Relaxed structures: AuZr on amorphous SiO2

The learned potential PET-MAD made the oxide and the electrode by melting and quenching. DFT then relaxed the atoms toward forces of 0.1 eV/Å.

A periodic stack of oxide and electrode (Au30O68Si34Zr30), relaxed in r2SCAN:
162
Lattice="10.5 0 0 0 10.5 0 0 0 24.7766" pbc="T T T"
Si 6.463 5.016 0.411
O 5.239 9.681 0.532
Si 3.682 6.051 0.579
Si 3.909 0.148 0.669
O 8.97 2.78 0.728
O 2.833 4.668 0.777
O 7.805 10.037 0.805
O 0.496 5.685 1.022
O 5.192 5.768 0.989
Si 0.138 7.266 1.004
O 2.678 9.654 0.984
O 9.02 7.308 1.132
O 0.841 3.033 1.605
Si 1.455 4.547 1.63
O 7.591 4.959 1.576
O 3.171 7.128 1.646
O 3.855 1.315 1.788
Si 9.885 2.379 2.03
Si 2.5 8.512 2.107
O 9.752 0.737 2.16
Si 8.221 6.327 2.159
O 0.905 8.138 2.159
Si 8.229 0.106 2.285
O 7.4 1.424 2.732
O 5.473 3.226 2.756
O 7.002 7.156 2.817
Si 4.26 2.16 3.09
O 1.705 4.918 3.196
O 9.357 5.961 3.24
O 3.288 9.075 3.411
O 9.486 3.003 3.476
O 7.96 9.497 3.451
Si 6.469 2.299 3.711
O 3.079 2.861 3.921
O 5.203 1.296 4.128
Si 7.184 8.182 4.053
Si 2.077 4 4.461
O 5.681 8.463 4.635
Si 9.474 6.305 4.808
Si 4.057 8.747 4.82
O 7.079 3.111 4.938
Si 9.752 3.183 5.109
O 0.494 6.812 5.102
O 8.263 7.41 5.075
O 0.884 3.196 5.165
O 3.182 7.48 5.361
O 9.235 4.8 5.483
O 2.497 5.066 5.661
O 3.878 9.922 5.913
Si 1.896 6.685 5.986
Zr 7.516 3.655 6.849
Au 9.439 1.832 7.318
Au 4.901 2.739 7.252
Au 0.848 10.146 7.359
Zr 3.363 0.513 7.461
Zr 2.857 4.666 7.849
Au 5.502 5.447 7.863
Au 8.342 6.296 7.874
Au 8.991 9.046 8.034
Au 0.888 6.839 8.225
Au 6.303 8.182 8.398
Zr 7.081 0.489 8.743
Zr 3.549 7.581 8.853
Zr 9.998 4.331 9.145
Au 2.047 2.684 9.534
Zr 10.437 0.661 9.705
Au 4.657 10.174 9.704
Zr 5.043 2.777 9.909
Zr 7.172 5.264 10.137
Au 1.306 8.78 10.243
Zr 9.383 7.464 10.367
Zr 7.942 2.563 10.781
Zr 1.726 5.352 10.819
Au 4.469 5.653 10.803
Zr 6.264 8.291 11.184
Au 8.291 10.24 11.225
Zr 2.847 0.671 11.484
Au 3.555 8.381 11.747
Au 0.372 2.661 11.82
Zr 9.459 4.977 12.312
Au 3.524 3.262 12.394
Au 0.299 10.4 12.697
Zr 5.838 0.625 12.768
Zr 6.144 3.87 12.863
Au 7.278 6.495 12.883
Zr 0.896 7.731 12.939
Au 1.588 4.858 13.598
Zr 8.778 1.656 13.716
Zr 4.089 6.433 13.697
Zr 8.18 9.025 13.703
Zr 1.842 1.821 14.202
Zr 3.001 9.431 14.554
Au 5.677 8.71 14.693
Au 9.506 6.85 14.873
Au 9.214 4.155 15.222
Au 4.42 1.24 15.44
Au 6.671 2.851 15.356
Zr 6.811 5.689 15.484
Zr 10.494 9.565 15.642
Zr 4.097 4.205 15.742
Zr 1.662 6.584 15.869
Au 1.296 3.731 16.206
Zr 7.208 0.279 16.265
Au 9.86 1.677 16.289
Zr 4.647 7.326 16.825
Au 7.516 8.104 16.974
Zr 2.116 1.171 17.13
Au 2.311 8.921 17.35
Au 10.231 7.773 17.705
Au 2.964 5.41 18.002
O 7.12 0.693 18.22
O 9.282 1.768 19.161
O 1.606 1.794 19.39
Si 7.034 8.192 19.38
Si 7.703 1.429 19.5
O 6.462 6.663 19.617
O 4.271 2.399 19.72
O 6.892 2.812 19.788
Si 0.058 1.931 20.094
O 1.322 5.588 20.065
O 5.949 9.205 20.257
Si 2.898 2.013 20.465
Si 5.511 3.092 20.555
O 8.154 8.514 20.636
O 5.221 4.67 20.682
O 10.454 3.398 20.789
O 7.632 0.612 20.917
Si 6.204 5.913 21.015
O 0.103 0.763 21.171
Si 1.206 4.333 21.166
O 3.156 0.705 21.341
O 2.447 3.303 21.334
Si 1.558 6.637 21.341
O 3.098 7.043 21.299
Si 7.136 9.618 21.345
O 7.587 5.311 21.627
O 0.668 7.929 21.663
O 5.491 2.478 22.066
O 5.531 6.943 22.083
O 1.219 5.395 22.404
Si 4.068 7.448 22.527
Si 0.108 0.441 22.744
O 3.886 9.045 22.717
Si 3.079 10.441 22.764
O 9.06 7.08 22.869
O 7.924 2.537 23.009
Si 8.342 5.673 23.019
Si 10.215 8.162 22.975
O 6.834 9.56 22.977
O 9.612 9.682 22.991
O 1.522 10.286 23.116
Si 6.368 2.495 23.421
O 10.354 1.845 23.516
O 9.376 4.502 23.511
Si 9.2 2.931 23.91
O 3.6 6.656 23.857
O 3.657 0.823 23.985
O 7.169 5.943 24.081
O 6.237 1.206 24.331
O 0.545 7.886 24.339
O 5.981 3.688 24.427
Si 6.589 10.155 24.5

A periodic stack of oxide and electrode (Au30O68Si34Zr30), relaxed in r2SCAN:
162
Lattice="10.5 0 0 0 10.5 0 0 0 26.6722" pbc="T T T"
O 6.721 7.755 0.047
Si 3.178 8.562 0.299
O 5.098 5.582 0.373
O 9.018 4.122 0.622
Si 4.857 4.038 0.77
Si 10.448 4.882 0.777
O 6.924 10.308 0.803
O 6.331 3.386 0.953
Si 5.68 6.967 0.999
O 4.395 7.943 1.18
O 1.143 3.888 1.296
O 2.353 9.543 1.289
Si 7.852 3.428 1.53
O 8.334 1.901 1.732
O 2.435 1.655 1.865
O 10.256 6.021 1.911
Si 7.731 0.432 2.041
O 3.786 3.944 2.036
Si 2.334 3.224 2.128
O 8.937 9.902 2.341
Si 2.279 0.142 2.44
O 6.471 6.58 2.363
O 7.73 4.246 2.92
O 0.829 0.109 3.144
O 6.771 0.595 3.318
Si 10.129 6.574 3.418
O 0.041 8.123 3.431
Si 10.073 9.647 3.444
Si 7.218 5.68 3.498
O 3.404 10.418 3.572
O 1.841 3.431 3.779
O 8.614 6.4 3.969
O 0.789 5.841 4.311
O 6.149 5.395 4.664
Si 1.954 4.895 4.825
O 3.454 5.369 4.833
Si 6.438 0.585 4.891
O 9.492 10.036 4.901
Si 3.619 0.459 5.087
O 4.999 1.334 5.083
O 10.272 2.028 5.208
Si 1.284 2.532 5.231
O 4.781 7.519 5.358
O 6.264 9.589 5.435
O 2.354 1.4 5.47
Si 4.869 5.925 5.535
O 7.696 1.352 5.666
Si 9.279 0.847 5.794
O 1.476 3.923 6.044
O 3.663 9.709 6.108
Si 5.108 8.776 6.37
O 4.962 5.461 7.048
O 9.426 0.613 7.364
Au 4.835 1.451 8.147
Zr 7.69 1.779 8.179
Au 0.813 7.65 8.33
Au 8.086 4.514 8.546
Zr 3.151 9.474 8.556
Zr 6.426 9.07 8.735
Au 8.538 7.424 8.826
Zr 5.66 5.867 8.891
Au 1.448 4.403 9.049
Zr 10.422 10.143 9.122
Zr 2.2 1.602 9.81
Au 4.197 3.532 10.04
Au 9.956 2.531 10.067
Zr 2.378 6.674 10.319
Zr 9.784 5.633 10.511
Zr 5.149 0.449 10.593
Au 7.943 0.587 10.553
Au 4.86 7.999 10.834
Zr 6.875 3.32 10.895
Au 0.051 8.298 11.54
Zr 7.762 8.593 11.65
Au 7.061 5.968 11.75
Zr 2.517 9.8 11.805
Zr 1.604 3.675 11.935
Zr 4.359 5.309 12.094
Zr 10.112 0.76 12.294
Au 9.168 3.809 12.61
Zr 4.249 2.084 12.808
Zr 1.089 6.104 13.088
Au 5.432 9.593 13.206
Zr 7.334 1.274 13.51
Au 3.353 7.582 13.498
Zr 6.444 4.115 13.993
Zr 8.795 6.404 13.986
Au 1.566 1.588 14.085
Zr 0.602 8.855 14.388
Au 8.056 9.083 14.393
Zr 3.199 4.426 14.684
Zr 5.778 6.882 14.785
Au 3.25 10.053 14.96
Zr 10.298 3.586 15.117
Au 4.887 2.071 15.473
Zr 9.611 0.469 15.754
Au 0.371 6.378 15.949
Au 7.688 2.501 15.991
Zr 6.03 10.047 16.163
Au 7.768 5.345 16.418
Zr 3.075 7.293 16.354
Zr 2.426 1.545 16.836
Zr 4.999 4.412 17.126
Au 1.974 4.369 17.193
Zr 8.77 7.993 17.154
Au 0.919 9.197 17.335
Au 5.779 7.477 17.566
Au 10.32 2.444 17.66
Au 3.728 9.629 17.914
Au 7.935 0.191 18.038
Au 5.092 1.551 18.226
Au 7.228 3.353 18.544
Au 3.547 6.125 18.811
O 9.053 7.174 18.931
Si 0.613 9.353 19.745
O 0.712 2.585 20.189
O 10.455 5.262 20.252
Si 9.824 6.78 20.279
O 1.733 10.492 20.352
O 0.544 7.85 20.516
O 9.71 9.995 20.466
Si 10.474 3.832 20.98
Si 1.408 1.381 21.105
O 8.971 3.331 21.241
O 8.709 6.779 21.487
O 2.664 2.172 21.79
O 6.401 3.009 21.799
O 3.523 7.383 21.825
Si 9.549 0.045 21.976
O 8.177 0.908 22.076
Si 7.933 2.486 22.13
O 6.31 7.875 22.13
O 0.321 1.022 22.28
O 3.289 4.796 22.333
O 0.804 3.954 22.39
Si 7.523 6.854 22.561
Si 2.337 3.51 22.664
Si 4.8 7.986 22.695
O 6.782 5.453 22.854
Si 3.234 6.261 23.017
O 9.512 9.427 23.129
Si 6.485 3.919 23.18
O 4.448 9.487 23.182
O 7.863 3.14 23.66
O 4.52 6.846 23.889
O 1.934 6.308 23.981
O 8.182 7.347 23.965
O 2.644 3.134 24.212
O 5.237 3.72 24.162
Si 9.238 8.492 24.399
O 4.425 1.216 24.599
Si 4.654 10.132 24.646
Si 4.101 2.77 24.805
O 0.124 7.892 24.943
O 6.164 9.786 25.068
Si 1.191 6.771 25.342
O 8.613 9.286 25.674
O 3.661 9.465 25.732
O 0.429 5.522 26.056
Si 7.112 9.263 26.25
O 4.058 3.157 26.366
O 2.231 7.374 26.433

A periodic stack of oxide and electrode (Au30O68Si34Zr30), relaxed in r2SCAN:
162
Lattice="10.5 0 0 0 10.5 0 0 0 27.6354" pbc="T T T"
O 5.702 1.827 0.149
Si 10.009 7.83 1.123
O 3.663 0.67 1.222
Si 7.103 9.208 1.234
O 8.569 8.547 1.264
Si 6.285 1.696 1.65
O 0.554 8.943 1.607
O 7.029 0.261 1.787
O 10.333 6.511 2.035
O 6.977 3.12 2.127
O 6.272 8.195 2.168
O 1.521 0.643 2.397
Si 3.079 1.066 2.714
O 2.458 6.143 2.685
O 5.052 2.005 2.779
Si 0.563 9.969 2.831
O 4.769 4.768 2.865
Si 0.907 5.898 3.105
Si 5.726 3.502 3.166
O 9.596 0.036 3.284
O 0.73 4.315 3.302
O 2.635 2.501 3.396
Si 3.768 5.858 3.611
Si 6.052 7.755 3.68
O 3.666 0 3.824
O 4.527 7.279 3.76
Si 1.316 3.084 4.189
O 1.147 9.247 4.168
O 10.445 2.224 4.394
O 6.951 6.561 4.358
Si 9.478 0.956 4.632
O 0.689 6.55 4.573
O 6.449 9.026 4.618
O 6.26 3.581 4.661
O 7.914 1.214 4.974
O 3.368 5.401 5.088
Si 3.906 10.487 5.427
O 5.133 1.073 5.624
O 1.911 3.407 5.663
Si 1.027 9.763 5.693
O 10.185 0.148 5.872
Si 7.453 6.48 5.908
O 9.016 6.803 5.92
Si 0.124 6.861 6.019
O 2.394 0.057 6.086
Si 6.718 1.156 6.099
Si 6.121 9.018 6.216
O 4.508 9.17 6.22
Si 6.106 3.797 6.267
Si 3.025 4.429 6.421
O 0.696 8.37 6.52
O 7.002 5.107 6.599
O 4.564 3.826 6.668
O 6.748 7.659 6.852
O 6.915 10.249 6.916
O 6.834 2.513 6.958
O 0.591 6.06 7.319
Zr 1.442 4.716 8.728
Zr 0.437 7.917 8.756
Zr 8.009 8.09 9.196
Au 3.544 2.955 9.513
Au 6.802 5.582 9.886
Au 9.594 5.755 10.187
Au 0.858 10.175 10.184
Au 0.94 2.473 10.32
Au 5.333 0.242 10.454
Au 1.826 6.483 10.661
Zr 3.234 8.799 10.712
Au 5.954 2.984 10.763
Zr 8.688 2.975 10.828
Au 8.35 10.356 10.818
Zr 4.314 5.402 11.076
Zr 6.228 8.161 11.331
Zr 9.986 8.106 11.91
Zr 3.369 1.751 12.071
Zr 0.443 4.477 12.431
Zr 7.721 5.625 12.417
Zr 10.182 1.048 12.536
Zr 6.809 1.101 12.856
Au 1.851 9.857 12.878
Au 4.716 9.754 13.155
Zr 2.054 6.997 13.44
Au 3.227 4.307 13.467
Au 5.946 3.717 13.554
Au 7.788 8.363 13.783
Zr 5.053 6.874 13.897
Au 1.614 1.86 14.339
Zr 8.893 3.241 14.276
Zr 9.756 6.406 14.701
Au 4.485 1.631 14.841
Au 8.389 0.581 15.096
Zr 0.118 9.558 15.207
Zr 3.03 9.476 15.438
Zr 1.229 4.348 15.527
Au 7.153 5.328 15.495
Zr 6.034 9.871 15.81
Zr 4.318 4.494 16.193
Au 2.549 6.809 16.313
Zr 6.605 2.576 16.622
Au 5.417 7.329 16.631
Au 0.027 1.689 16.728
Au 8.192 7.805 16.867
Zr 2.956 1.597 17.134
Zr 9.344 4.277 17.159
Zr 0.215 7.021 17.748
Au 3.854 9.202 18.022
Au 1.003 9.734 18.098
Zr 8.636 10.342 18.119
Au 1.975 4.373 18.268
Zr 6.983 5.556 18.335
Au 5.874 0.632 18.434
Au 4.213 6.03 18.748
Au 8.015 2.748 19.099
Zr 4.701 3.37 19.061
Zr 0.597 2.13 19.395
Au 9.975 4.926 19.638
Au 3.358 1.05 19.729
O 8.393 9.924 20.047
Si 0.893 9.323 20.444
O 7.533 7.612 20.964
O 0.566 0.43 21.095
O 10.182 8.45 21.205
Si 8.596 8.863 21.219
O 2.292 8.937 21.258
O 5.731 5.755 21.7
O 3.175 6.469 21.705
O 4.965 8.312 21.65
Si 6.244 7.302 21.896
Si 3.378 8.056 22.031
O 1.368 2.553 22.201
O 3.703 3.954 22.202
Si 4.27 5.467 22.37
Si 0.888 1.027 22.567
O 8.229 9.415 22.729
Si 2.377 3.522 23.049
O 6.727 7.452 23.442
O 1.943 0.193 23.518
O 1.61 4.86 23.554
O 10.208 0.888 23.716
O 3.233 8.173 23.66
O 4.452 5.87 23.944
Si 7.556 8.714 24.031
O 2.832 2.717 24.372
Si 0.819 0.178 24.746
Si 3.783 7.114 24.771
O 6.503 9.655 24.842
O 0.122 6.44 24.966
Si 1.387 5.429 25.071
O 8.657 8.186 25.094
O 0.518 9.206 25.326
O 2.592 6.387 25.601
Si 10.137 7.848 25.627
Si 2.111 2.634 25.827
O 4.737 7.917 25.801
O 1.177 1.286 25.885
O 1.318 4.066 26.007
Si 5.517 9.316 26.094
O 4.436 0.007 26.371
O 3.274 2.4 26.914
O 10.201 7.516 27.201
Si 4.23 1.21 27.448
O 6.456 9.159 27.401
